Relaxed structures: R-3m Bi2Te3(0001) on R-3m Bi2Te2Se(0001)

1 cell of Bi2Te3(0001) on 1 of Bi2Te2Se(0001), with [2-1-10] along [1-210]; the film is strained by −2.0% and −2.0% in the plane and +2.3% along its normal. The learned potential PET-MAD placed the film on the substrate, for up to three pairs of terminations. DFT then relaxed up to 6 Å on each side of the interface, with the rest of the substrate held and the rest of the film rigid, and the same atoms of each slab alone.

The interface (12 Bi, 3 Se and 15 Te atoms), relaxed in r2SCAN+rVV10:
30
Lattice="4.3063 0 0 -2.1532 3.7294 0 0 0 76.8" pbc="T T F"
Te 0.008 0.005 8.366
Bi 2.159 1.248 10.12
Se 0.005 2.49 11.971
Bi 0 0 13.808
Te 2.153 1.243 15.567
Te 0 2.486 18.671
Bi 0 0 20.43
Se 2.153 1.243 22.276
Bi 0 2.486 24.123
Te 0 0 25.882
Te 2.153 1.243 28.986
Bi 0 2.486 30.745
Se 2.152 3.723 32.586
Bi 2.142 1.23 34.425
Te -0.009 2.478 36.177
Te 2.165 3.705 39.206
Bi 2.165 1.215 40.959
Te 0.009 2.458 43.05
Bi 2.159 3.693 45.13
Te 2.158 1.207 46.894
Te 0.005 2.45 49.974
Bi 2.159 3.694 51.737
Te 2.159 1.207 53.82
Bi 0.005 2.45 55.899
Te 2.158 3.693 57.662
Te 2.158 1.207 60.743
Bi 0.006 2.45 62.506
Te 2.157 3.698 64.583
Bi 2.158 1.215 66.683
Te 0.004 2.459 68.434

The strained slab of R-3m Bi2Te3(0001) alone (6 Bi and 9 Te atoms), relaxed in r2SCAN+rVV10:
15
Lattice="4.3063 0 0 -2.1532 3.7294 0 0 0 43.2" pbc="T T F"
Te 2.163 3.697 6.984
Bi 2.164 1.211 8.735
Te 0.008 2.453 10.835
Bi 2.159 3.693 12.911
Te 2.158 1.207 14.675
Te 0.005 2.45 17.756
Bi 2.159 3.694 19.518
Te 2.159 1.207 21.601
Bi 0.005 2.45 23.681
Te 2.158 3.693 25.444
Te 2.158 1.207 28.525
Bi 0.006 2.45 30.287
Te 2.157 3.698 32.365
Bi 2.158 1.215 34.465
Te 0.004 2.459 36.216
